Relaxed structures from a DFT study of the reaction BH3(g) → BH2* + H* (dissociative adsorption) at the two atoms of one dimer (bare Si and bare Si) on clean Si0.25Ge0.75(001)-2×1, strained to the lattice of Si (−3.0%)

They can include metastable forms and reference structures, such as a clean host or a free molecule. Learned potentials proposed many of the starting structures, and made any amorphous part.

A slab (BGe83H35Si29), relaxed in r2SCAN+rVV10 with the first 64 atoms held:
148
Lattice="15.3748 0 0 0 15.3748 0 0 0 25" pbc="T T F"
H 1.922 0.773 6
H 5.766 0.773 6
H 9.609 0.773 6
H 13.453 0.773 6
H 1.922 3.07 6
H 5.766 3.07 6
H 9.609 3.07 6
H 13.453 3.07 6
H 1.922 4.617 6
H 9.609 4.617 6
H 13.453 4.617 6
H 5.766 4.654 6.033
H 1.922 6.914 6
H 5.766 6.877 6.033
H 9.609 6.914 6
H 13.453 6.914 6
H 1.922 8.461 6
H 5.766 8.461 6
H 9.609 8.461 6
H 13.453 8.498 6.033
H 13.453 10.72 6.033
H 1.922 10.758 6
H 5.766 10.758 6
H 9.609 10.758 6
H 1.922 12.342 6.033
H 5.766 12.342 6.033
H 9.609 12.305 6
H 13.453 12.305 6
H 1.922 14.564 6.033
H 5.766 14.564 6.033
H 9.609 14.601 6
H 13.453 14.601 6
Ge 1.922 1.922 7.026
Ge 5.766 1.922 7.026
Ge 9.609 1.922 7.026
Ge 13.453 1.922 7.026
Ge 1.922 5.766 7.026
Si 5.766 5.766 7.026
Ge 9.609 5.766 7.026
Ge 13.453 5.766 7.026
Ge 1.922 9.609 7.026
Ge 5.766 9.609 7.026
Ge 9.609 9.609 7.026
Si 13.453 9.609 7.026
Si 1.922 13.453 7.026
Si 5.766 13.453 7.026
Ge 9.609 13.453 7.026
Ge 13.453 13.453 7.026
Ge 0 1.922 8.456
Ge 3.844 1.922 8.456
Si 7.687 1.922 8.456
Ge 11.531 1.922 8.456
Ge 0 5.766 8.456
Si 3.844 5.766 8.456
Ge 7.687 5.766 8.456
Ge 11.531 5.766 8.456
Ge 0 9.609 8.456
Ge 3.844 9.609 8.456
Ge 7.687 9.609 8.456
Si 11.531 9.609 8.456
Ge 0 13.453 8.456
Ge 3.844 13.453 8.456
Si 7.687 13.453 8.456
Ge 11.531 13.453 8.456
Si 7.664 0.002 9.797
Si 11.559 11.508 9.811
Ge 3.865 0 9.908
Ge 11.607 0.001 9.914
Si 15.352 0.003 9.87
Ge 7.612 3.815 9.874
Ge 11.542 3.838 9.897
Ge 15.302 3.845 9.898
Ge 3.861 3.877 9.869
Ge 0.024 7.686 9.91
Ge 3.879 7.658 9.891
Ge 7.685 7.684 9.904
Ge 11.579 7.709 9.88
Ge 3.833 11.53 9.901
Si 15.359 11.53 9.86
Ge 7.646 11.561 9.875
Ge 9.567 3.816 11.237
Ge 1.896 3.867 11.237
Si 1.874 11.506 11.207
Ge 9.651 11.522 11.196
Ge 9.574 15.33 11.194
Si 1.888 15.362 11.188
Si 1.958 7.72 11.256
Ge 9.641 7.703 11.294
Ge 13.435 11.538 11.293
Ge 5.831 0.001 11.356
Si 13.519 0.027 11.362
Ge 13.416 3.812 11.435
Ge 5.73 3.857 11.422
Ge 5.793 7.686 11.412
Ge 13.482 7.681 11.395
Ge 5.743 11.55 11.4
Ge 1.907 1.884 12.595
Si 1.924 9.63 12.568
Si 9.598 9.65 12.613
Ge 1.926 13.442 12.575
Si 9.582 13.43 12.581
Ge 9.565 1.872 12.654
Ge 9.597 5.721 12.67
Ge 1.923 5.813 12.669
Si 13.446 1.871 12.826
Ge 13.466 9.64 12.828
Ge 13.453 13.476 12.787
Ge 5.726 1.91 12.879
Ge 5.8 5.776 12.927
Ge 13.509 5.761 12.902
Ge 5.788 9.626 12.879
Ge 5.784 13.475 12.892
Si 7.827 13.355 14.147
Ge 11.419 13.635 14.133
Si 3.712 1.792 14.169
Ge 11.477 1.778 14.193
Ge 0.022 2.032 14.192
Ge 3.73 9.527 14.166
Ge 11.433 9.605 14.164
Ge 0.12 9.676 14.164
Ge 7.829 9.782 14.211
Ge 0.059 13.279 14.207
Si 3.754 13.646 14.163
Ge 7.705 2.024 14.315
Si 0.097 5.631 14.263
Ge 7.805 5.648 14.32
Ge 11.49 5.82 14.256
Ge 3.792 5.925 14.301
Si 8.686 15.363 14.946
Ge 2.857 3.832 15.03
Si 0.987 7.631 14.95
Ge 2.865 11.619 14.992
Ge 10.472 11.625 15.045
Ge 0.97 15.353 15.025
Ge 10.557 3.798 15.128
Si 8.516 7.733 15.203
Si 10.859 7.734 15.48
Ge 3.348 0.023 15.813
Si 8.183 11.629 15.76
Ge 0.487 3.832 15.861
Ge 3.233 7.768 15.888
Ge 0.522 11.478 15.875
Ge 10.959 15.368 15.859
Ge 8.193 3.823 15.997
H 8.333 7.778 16.803
B 9.707 7.767 17.147
H 9.721 8.814 17.727
H 9.707 6.732 17.751

A slab (BGe83H35Si29), relaxed in r2SCAN+rVV10 with the first 64 atoms held:
148
Lattice="15.3748 0 0 0 15.3748 0 0 0 25" pbc="T T F"
H 1.922 0.773 6
H 5.766 0.773 6
H 9.609 0.773 6
H 13.453 0.773 6
H 1.922 3.07 6
H 5.766 3.07 6
H 9.609 3.07 6
H 13.453 3.07 6
H 1.922 4.617 6
H 9.609 4.617 6
H 13.453 4.617 6
H 5.766 4.654 6.033
H 1.922 6.914 6
H 5.766 6.877 6.033
H 9.609 6.914 6
H 13.453 6.914 6
H 1.922 8.461 6
H 5.766 8.461 6
H 9.609 8.461 6
H 13.453 8.498 6.033
H 13.453 10.72 6.033
H 1.922 10.758 6
H 5.766 10.758 6
H 9.609 10.758 6
H 1.922 12.342 6.033
H 5.766 12.342 6.033
H 9.609 12.305 6
H 13.453 12.305 6
H 1.922 14.564 6.033
H 5.766 14.564 6.033
H 9.609 14.601 6
H 13.453 14.601 6
Ge 1.922 1.922 7.026
Ge 5.766 1.922 7.026
Ge 9.609 1.922 7.026
Ge 13.453 1.922 7.026
Ge 1.922 5.766 7.026
Si 5.766 5.766 7.026
Ge 9.609 5.766 7.026
Ge 13.453 5.766 7.026
Ge 1.922 9.609 7.026
Ge 5.766 9.609 7.026
Ge 9.609 9.609 7.026
Si 13.453 9.609 7.026
Si 1.922 13.453 7.026
Si 5.766 13.453 7.026
Ge 9.609 13.453 7.026
Ge 13.453 13.453 7.026
Ge 0 1.922 8.456
Ge 3.844 1.922 8.456
Si 7.687 1.922 8.456
Ge 11.531 1.922 8.456
Ge 0 5.766 8.456
Si 3.844 5.766 8.456
Ge 7.687 5.766 8.456
Ge 11.531 5.766 8.456
Ge 0 9.609 8.456
Ge 3.844 9.609 8.456
Ge 7.687 9.609 8.456
Si 11.531 9.609 8.456
Ge 0 13.453 8.456
Ge 3.844 13.453 8.456
Si 7.687 13.453 8.456
Ge 11.531 13.453 8.456
Si 7.664 0.002 9.797
Si 11.558 11.508 9.812
Ge 3.863 0.001 9.907
Ge 11.607 0.001 9.914
Si 15.349 0.003 9.873
Ge 7.616 3.815 9.875
Ge 11.544 3.838 9.897
Ge 15.305 3.844 9.897
Ge 3.864 3.877 9.87
Ge 0.024 7.686 9.911
Ge 3.878 7.658 9.89
Ge 7.682 7.685 9.904
Ge 11.572 7.71 9.879
Ge 3.834 11.529 9.901
Si 15.361 11.531 9.859
Ge 7.648 11.561 9.875
Ge 9.57 3.817 11.239
Ge 1.899 3.865 11.237
Si 1.875 11.506 11.207
Ge 9.651 11.519 11.199
Ge 9.575 15.33 11.194
Si 1.887 15.363 11.188
Si 1.958 7.722 11.257
Ge 9.638 7.704 11.296
Ge 13.437 11.544 11.29
Ge 5.829 0.001 11.354
Si 13.515 0.026 11.367
Ge 13.419 3.808 11.432
Ge 5.733 3.859 11.423
Ge 5.789 7.684 11.413
Ge 13.475 7.682 11.392
Ge 5.744 11.545 11.4
Ge 1.906 1.883 12.597
Si 1.928 9.632 12.572
Si 9.584 9.649 12.619
Ge 1.924 13.442 12.574
Si 9.579 13.43 12.581
Ge 9.562 1.872 12.655
Ge 9.579 5.723 12.672
Ge 1.923 5.812 12.666
Si 13.443 1.873 12.832
Ge 13.478 9.643 12.822
Ge 13.449 13.475 12.795
Ge 5.722 1.909 12.875
Ge 5.808 5.775 12.93
Ge 13.518 5.76 12.894
Ge 5.796 9.624 12.881
Ge 5.78 13.474 12.886
Si 7.82 13.357 14.142
Ge 11.411 13.631 14.14
Si 3.713 1.788 14.171
Ge 11.472 1.773 14.2
Ge 0.021 2.037 14.196
Ge 3.739 9.525 14.168
Ge 0.124 9.684 14.169
Ge 7.829 9.73 14.226
Ge 11.441 9.654 14.161
Ge 0.061 13.284 14.208
Si 3.752 13.645 14.16
Ge 7.699 2.02 14.312
Si 0.1 5.635 14.262
Ge 7.807 5.695 14.332
Ge 11.499 5.766 14.254
Ge 3.794 5.923 14.294
Si 0.991 7.636 14.95
Si 8.679 15.361 14.949
Ge 2.862 3.832 15.028
Ge 2.874 11.615 14.994
Ge 0.971 15.358 15.028
Ge 10.503 3.775 15.13
Ge 10.419 11.639 15.056
Si 10.604 7.721 15.202
Si 8.283 7.74 15.468
Si 8.13 11.615 15.744
Ge 3.35 0.019 15.815
Ge 0.495 3.837 15.862
Ge 3.237 7.763 15.886
Ge 0.529 11.485 15.878
Ge 10.952 15.364 15.864
Ge 8.147 3.835 15.983
H 10.856 7.764 16.786
B 9.47 7.768 17.133
H 9.488 6.737 17.743
H 9.494 8.816 17.712

A slab (BGe83H35Si29), relaxed in r2SCAN+rVV10 with the first 64 atoms held:
148
Lattice="15.3748 0 0 0 15.3748 0 0 0 25" pbc="T T F"
H 1.922 0.773 6
H 5.766 0.773 6
H 9.609 0.773 6
H 13.453 0.773 6
H 1.922 3.07 6
H 5.766 3.07 6
H 9.609 3.07 6
H 13.453 3.07 6
H 1.922 4.617 6
H 9.609 4.617 6
H 13.453 4.617 6
H 5.766 4.654 6.033
H 1.922 6.914 6
H 5.766 6.877 6.033
H 9.609 6.914 6
H 13.453 6.914 6
H 1.922 8.461 6
H 5.766 8.461 6
H 9.609 8.461 6
H 13.453 8.498 6.033
H 13.453 10.72 6.033
H 1.922 10.758 6
H 5.766 10.758 6
H 9.609 10.758 6
H 1.922 12.342 6.033
H 5.766 12.342 6.033
H 9.609 12.305 6
H 13.453 12.305 6
H 1.922 14.564 6.033
H 5.766 14.564 6.033
H 9.609 14.601 6
H 13.453 14.601 6
Ge 1.922 1.922 7.026
Ge 5.766 1.922 7.026
Ge 9.609 1.922 7.026
Ge 13.453 1.922 7.026
Ge 1.922 5.766 7.026
Si 5.766 5.766 7.026
Ge 9.609 5.766 7.026
Ge 13.453 5.766 7.026
Ge 1.922 9.609 7.026
Ge 5.766 9.609 7.026
Ge 9.609 9.609 7.026
Si 13.453 9.609 7.026
Si 1.922 13.453 7.026
Si 5.766 13.453 7.026
Ge 9.609 13.453 7.026
Ge 13.453 13.453 7.026
Ge 0 1.922 8.456
Ge 3.844 1.922 8.456
Si 7.687 1.922 8.456
Ge 11.531 1.922 8.456
Ge 0 5.766 8.456
Si 3.844 5.766 8.456
Ge 7.687 5.766 8.456
Ge 11.531 5.766 8.456
Ge 0 9.609 8.456
Ge 3.844 9.609 8.456
Ge 7.687 9.609 8.456
Si 11.531 9.609 8.456
Ge 0 13.453 8.456
Ge 3.844 13.453 8.456
Si 7.687 13.453 8.456
Ge 11.531 13.453 8.456
Si 7.657 0.005 9.787
Si 11.558 11.506 9.822
Ge 3.86 0.001 9.905
Ge 11.611 0.002 9.909
Si 15.353 0.003 9.868
Ge 7.613 3.817 9.877
Ge 11.533 3.843 9.909
Ge 15.296 3.847 9.9
Ge 3.86 3.877 9.871
Ge 0.029 7.685 9.907
Ge 3.873 7.657 9.885
Ge 7.682 7.68 9.893
Ge 11.6 7.707 9.873
Ge 3.834 11.529 9.903
Si 15.353 11.53 9.868
Ge 7.663 11.561 9.882
Ge 1.894 3.866 11.237
Si 1.874 11.505 11.21
Ge 9.658 11.523 11.228
Ge 9.567 15.335 11.166
Si 1.887 15.361 11.189
Ge 5.827 0.005 11.347
Ge 9.554 3.823 11.263
Si 1.96 7.721 11.257
Ge 9.647 7.699 11.255
Ge 13.431 11.534 11.314
Si 13.524 0.025 11.358
Ge 13.412 3.817 11.444
Ge 5.732 3.853 11.424
Ge 5.79 7.679 11.395
Ge 13.498 7.681 11.399
Ge 5.754 11.549 11.397
Ge 1.911 1.883 12.595
Ge 9.573 1.857 12.649
Si 1.929 9.629 12.573
Si 9.641 9.608 12.606
Ge 1.927 13.442 12.579
Si 9.608 13.464 12.573
Ge 1.928 5.813 12.667
Ge 9.639 5.755 12.691
Si 13.453 1.868 12.821
Ge 13.45 13.487 12.799
Ge 5.733 1.906 12.881
Ge 5.802 5.782 12.919
Ge 13.511 5.766 12.916
Ge 5.78 9.61 12.858
Ge 13.458 9.624 12.851
Ge 5.777 13.482 12.879
Si 7.83 13.434 14.112
Ge 11.407 13.677 14.133
Si 3.718 1.79 14.167
Ge 11.487 1.782 14.183
Ge 0.027 2.031 14.193
Ge 3.737 9.529 14.17
Ge 11.418 9.468 14.185
Ge 0.123 9.674 14.169
Ge 7.823 9.653 14.178
Ge 0.06 13.279 14.212
Si 3.757 13.652 14.163
Ge 7.718 2.017 14.312
Si 0.106 5.636 14.266
Ge 7.788 5.654 14.343
Ge 3.798 5.926 14.298
Ge 11.515 5.927 14.307
Si 8.723 0.015 14.991
Ge 2.865 3.831 15.026
Si 1 7.633 14.954
Si 8.782 7.669 15.03
Ge 2.878 11.623 14.997
Ge 0.976 15.352 15.026
Ge 10.608 3.843 15.072
Ge 10.749 11.583 15.137
Si 8.347 11.593 15.44
Ge 3.355 0.027 15.816
Si 10.987 7.738 15.814
Ge 11 0.016 15.896
Ge 0.502 3.833 15.86
Ge 3.248 7.766 15.891
Ge 0.535 11.476 15.878
Ge 8.252 3.813 15.967
H 10.852 11.614 16.827
B 9.478 11.616 17.132
H 9.445 10.581 17.734
H 9.439 12.67 17.699
